Relaxed surfaces of Sc3In2Se6 (C2/m)

Miller indices refer to the conventional cell with roughly a = 6.8 Å, b = 11.7 Å, c = 7.6 Å, beta = 107.4°. A slab's termination, or an adsorbate's site, needn't be the most stable one. Unless it was free, the lattice is the bulk crystal's, which may come from another functional.

A (001) slab (4 In, 6 Sc and 12 Se atoms), relaxed in r2SCAN+rVV10:
22
Lattice="6.7218 0 0 -3.3609 5.8178 0 0 0 29.0693" pbc="T T F"
In -2.232 3.902 7.72
Se -1.123 1.949 9.608
Se 2.242 3.886 9.608
Se 2.236 0.002 9.66
Sc 3.37 1.963 11.071
Sc -0.002 3.868 11.076
Sc 3.346 5.815 11.076
Se 4.521 0.006 12.693
Se 1.098 1.98 12.692
Se 4.457 3.846 12.694
In 5.601 1.938 14.535
In 2.232 3.88 14.535
Se 3.376 1.972 16.375
Se 0.013 3.837 16.377
Se 3.312 5.812 16.377
Sc 4.487 0.003 17.993
Sc 1.113 1.949 17.993
Sc 4.463 3.854 17.998
Se -1.125 5.816 19.409
Se 5.591 1.932 19.462
Se 2.234 3.869 19.461
In 3.344 1.915 21.349

A (001) slab (4 In, 6 Sc and 12 Se atoms), relaxed in r2SCAN+rVV10 with the first 8 atoms held:
22
Lattice="6.7218 0 0 -3.3609 5.8178 0 0 0 27.0644" pbc="T T F"
Sc 0 0 10.992
Sc 3.361 1.953 10.992
Sc 0 3.865 10.992
Se 4.503 0 12.502
Se 1.11 1.955 12.53
Se 4.471 3.863 12.53
In 5.597 1.933 14.535
In 2.236 3.885 14.535
In 1.127 1.934 7.536
In -2.234 3.884 7.536
Se 2.233 0 9.43
Se -1.114 1.945 9.4
Se 2.247 3.872 9.4
Se 6.688 0 16.154
Se 3.371 1.966 16.151
Se 0.011 3.852 16.151
Sc 4.521 0 17.909
Sc 1.094 1.98 17.909
Sc 4.455 3.838 17.909
Se 2.236 0 19.152
Se 5.598 1.939 19.267
Se 2.237 3.879 19.267
